Relaxed surfaces of SiN37B38 (P3)

Miller indices refer to the conventional cell with roughly a = 10.9 Å, c = 7.0 Å. A slab's termination, or an adsorbate's site, needn't be the most stable one. Unless it was free, the lattice is the bulk crystal's, which may come from another functional.

A (0001) slab (76 B, 74 N and 2 Si atoms, net moment 2 μB), relaxed in r2SCAN with the first 76 atoms held:
152
Lattice="10.9154 0 0 -5.4577 9.4531 0 0 0 26.8602" pbc="T T F"
N 6.306 1.99 10.242
N 4.028 2.997 10.242
N 6.04 4.466 10.242
N -0.576 4.981 10.216
B 0 6.302 10.192
N 1.432 6.464 10.216
N -0.856 7.461 10.216
N 4.295 0.5 10.32
B 7.155 0.834 10.345
B 4.873 1.828 10.258
B 2.602 2.84 10.345
B 6.896 3.306 10.258
N 8.335 3.47 10.32
B 0.29 3.838 10.329
N 1.73 3.993 10.292
B 4.604 4.319 10.258
B -2.008 4.8 10.264
B 2.305 5.314 10.264
N 3.743 5.483 10.32
B 6.616 5.78 10.345
N -2.865 5.958 10.292
B -2.279 7.283 10.329
B 1.989 7.785 10.329
B -0.297 8.792 10.264
N 1.134 8.955 10.292
B 2.874 0.333 10.529
B 9.19 2.322 10.529
B 4.309 6.798 10.529
N 8.566 1.003 10.589
N 2.043 1.534 10.589
N -0.28 2.538 10.584
N 5.764 6.917 10.589
N 3.4 7.941 10.584
N -3.119 8.427 10.584
B 0.66 1.527 11.005
B -4.466 8.118 11.005
B 3.806 9.261 11.005
Si 0 0 12.006
N 2.872 0.332 14.929
B 4.308 0.497 14.886
N 7.182 0.829 14.897
B 8.617 0.995 14.95
B 2.011 1.493 14.95
N 4.883 1.824 14.865
B 6.32 1.99 14.873
N 9.192 2.321 14.929
B -0.287 2.488 14.95
N 2.585 2.819 14.897
B 4.021 2.985 14.873
N 6.894 3.317 14.865
B 8.331 3.482 14.886
N 0.287 3.814 14.895
B 1.724 3.98 14.888
N 4.596 4.312 14.865
B 6.032 4.478 14.873
N -2.011 4.809 14.869
B -0.574 4.975 14.872
N 2.298 5.307 14.869
B 3.734 5.473 14.886
N 6.606 5.805 14.897
B -2.873 5.97 14.888
N 0 6.302 14.855
B 1.436 6.468 14.872
N 4.309 6.8 14.929
B 5.745 6.965 14.95
N -2.298 7.297 14.895
B -0.862 7.463 14.872
N 2.011 7.795 14.895
B 3.446 7.96 14.95
B -3.159 8.457 14.95
N -0.287 8.79 14.869
B 1.149 8.956 14.888
B 0 0 15.017
N 0.575 1.329 15.008
N -4.595 8.291 15.008
N 4.019 9.287 15.008
B 0 0 6.92
N 2.872 0.332 6.909
B 4.308 0.497 6.899
N 7.181 0.829 6.9
B 8.618 0.995 6.911
N 0.574 1.327 6.916
B 2.01 1.492 6.911
N 4.883 1.824 6.893
B 6.32 1.99 6.896
N 9.192 2.322 6.909
B -0.287 2.487 6.91
N 2.585 2.819 6.9
B 4.021 2.985 6.896
N 6.894 3.317 6.893
B 8.331 3.482 6.899
N 0.287 3.814 6.898
B 1.723 3.98 6.898
N 4.596 4.312 6.893
B 6.032 4.478 6.896
N -2.011 4.809 6.892
B -0.574 4.975 6.893
N 2.298 5.307 6.892
B 3.734 5.473 6.899
N 6.607 5.805 6.9
B -2.873 5.97 6.898
N 0 6.302 6.886
B 1.436 6.468 6.893
N 4.309 6.8 6.909
B 5.745 6.966 6.911
N -2.298 7.297 6.898
B -0.862 7.463 6.893
N 2.011 7.795 6.898
B 3.447 7.961 6.91
N -4.596 8.292 6.916
B -3.16 8.458 6.91
N -0.287 8.79 6.892
B 1.149 8.956 6.898
N 4.022 9.287 6.916
B 4.873 1.827 18.247
N 6.307 1.989 18.232
N 4.027 2.997 18.232
B 6.897 3.306 18.247
B 4.604 4.32 18.247
N 6.04 4.467 18.232
N -0.575 4.98 18.206
B 0 6.302 18.179
N 1.433 6.465 18.206
N -0.857 7.461 18.206
N 4.294 0.5 18.316
B 7.156 0.833 18.346
B 2.601 2.839 18.346
N 8.336 3.469 18.316
B 0.29 3.837 18.33
N 1.73 3.993 18.287
B -2.007 4.8 18.255
B 2.305 5.315 18.255
N 3.744 5.485 18.316
B 6.615 5.781 18.346
N -2.865 5.958 18.287
B -2.28 7.283 18.33
B 1.99 7.786 18.33
B -0.298 8.792 18.255
N 1.135 8.955 18.287
B 2.874 0.333 18.542
B 9.19 2.322 18.542
B 4.309 6.798 18.542
N 8.565 1.002 18.612
N 2.043 1.534 18.612
N -0.28 2.539 18.607
N 5.765 6.917 18.612
N 3.399 7.942 18.607
N -3.119 8.426 18.607
B 0.662 1.532 19.038
B -4.462 8.114 19.038
B 3.8 9.261 19.038
Si 0 0 20.05

A (0001) slab (76 B, 74 N and 2 Si atoms, net moment 2 μB), relaxed in r2SCAN with the first 76 atoms held:
152
Lattice="10.9154 0 0 -5.4577 9.4531 0 0 0 26.5387" pbc="T T F"
N 4.883 1.824 11.532
B 6.32 1.99 11.54
B 4.021 2.985 11.54
N 6.894 3.317 11.532
N 4.596 4.312 11.532
B 6.032 4.478 11.54
N -2.011 4.809 11.537
B -0.574 4.975 11.539
N 2.298 5.307 11.537
N 0 6.302 11.522
B 1.436 6.468 11.539
B -0.862 7.463 11.539
N -0.287 8.79 11.537
N 2.872 0.332 11.597
B 4.308 0.497 11.553
N 7.182 0.829 11.565
B 8.617 0.995 11.618
B 2.011 1.493 11.618
N 9.192 2.321 11.597
B -0.287 2.488 11.617
N 2.585 2.819 11.565
B 8.331 3.482 11.553
N 0.287 3.814 11.563
B 1.724 3.98 11.555
B 3.734 5.473 11.553
N 6.606 5.805 11.565
B -2.873 5.97 11.555
N 4.309 6.8 11.597
B 5.745 6.965 11.618
N -2.298 7.297 11.563
N 2.011 7.795 11.563
B 3.446 7.96 11.617
B -3.159 8.457 11.617
B 1.149 8.956 11.555
B 0 0 11.684
N 0.575 1.329 11.675
N -4.595 8.291 11.675
N 4.019 9.287 11.675
B 4.873 1.828 14.92
N 6.306 1.99 14.904
N 4.028 2.997 14.904
B 6.896 3.306 14.92
B 4.604 4.319 14.92
N 6.04 4.466 14.904
B -2.008 4.8 14.926
N -0.576 4.981 14.878
B 2.305 5.314 14.926
B 0 6.302 14.855
N 1.432 6.464 14.878
N -0.856 7.461 14.878
B -0.297 8.792 14.926
N 4.295 0.5 14.982
B 7.155 0.834 15.007
B 2.602 2.84 15.007
N 8.335 3.47 14.982
B 0.29 3.838 14.991
N 1.73 3.993 14.954
N 3.743 5.483 14.982
B 6.616 5.78 15.007
N -2.865 5.958 14.954
B -2.279 7.283 14.991
B 1.989 7.785 14.991
N 1.134 8.955 14.954
B 2.874 0.333 15.191
B 9.19 2.322 15.191
N -0.28 2.538 15.247
B 4.309 6.798 15.191
N 3.4 7.941 15.247
N -3.119 8.427 15.247
N 8.566 1.003 15.252
N 2.043 1.534 15.252
N 5.764 6.917 15.252
B 0.66 1.527 15.667
B -4.466 8.118 15.667
B 3.806 9.261 15.667
Si 0 0 16.668
B 4.872 1.827 6.832
N 6.306 1.989 6.814
N 4.027 2.998 6.814
B 6.897 3.306 6.832
B 4.604 4.32 6.832
N 6.04 4.467 6.814
B -2.007 4.799 6.838
N -0.575 4.98 6.781
B 2.305 5.315 6.838
B 0 6.302 6.755
N 1.433 6.465 6.781
N -0.857 7.461 6.781
B -0.298 8.792 6.838
N 4.294 0.5 6.901
B 7.155 0.834 6.933
B 2.602 2.84 6.933
N 8.336 3.469 6.901
B 0.29 3.838 6.914
N 1.73 3.993 6.871
N 3.744 5.485 6.901
B 6.616 5.78 6.933
N -2.865 5.958 6.871
B -2.279 7.283 6.914
B 1.989 7.785 6.914
N 1.134 8.955 6.871
B 2.875 0.333 7.13
B 9.19 2.323 7.13
B 4.309 6.797 7.13
N 8.563 1.003 7.2
N 2.045 1.536 7.2
N -0.28 2.541 7.194
N 5.765 6.914 7.2
N 3.397 7.94 7.194
N -3.117 8.425 7.194
B 0.662 1.532 7.618
B -4.462 8.114 7.618
B 3.8 9.26 7.618
Si 0 0 8.615
B 4.309 0.498 19.546
N 4.883 1.824 19.528
B 6.319 1.99 19.533
B 4.021 2.985 19.533
N 6.894 3.317 19.528
B 8.33 3.483 19.546
B 1.724 3.98 19.549
N 4.596 4.312 19.528
B 6.032 4.478 19.533
N -2.011 4.809 19.535
B -0.575 4.975 19.536
N 2.298 5.307 19.535
B 3.734 5.473 19.546
B -2.872 5.97 19.549
N 0 6.302 19.525
B 1.436 6.468 19.536
B -0.862 7.463 19.536
N -0.287 8.79 19.535
B 1.149 8.956 19.549
N 2.872 0.332 19.588
N 7.181 0.829 19.559
B 8.616 0.996 19.606
B 2.012 1.493 19.606
N 9.192 2.321 19.588
B -0.287 2.489 19.607
N 2.585 2.819 19.559
N 0.287 3.814 19.56
N 6.607 5.805 19.559
N 4.309 6.8 19.588
B 5.745 6.964 19.606
N -2.298 7.297 19.56
N 2.011 7.795 19.56
B 3.446 7.96 19.607
B -3.159 8.457 19.607
B 0 0 19.671
N 0.575 1.329 19.668
N -4.595 8.29 19.668
N 4.019 9.287 19.668
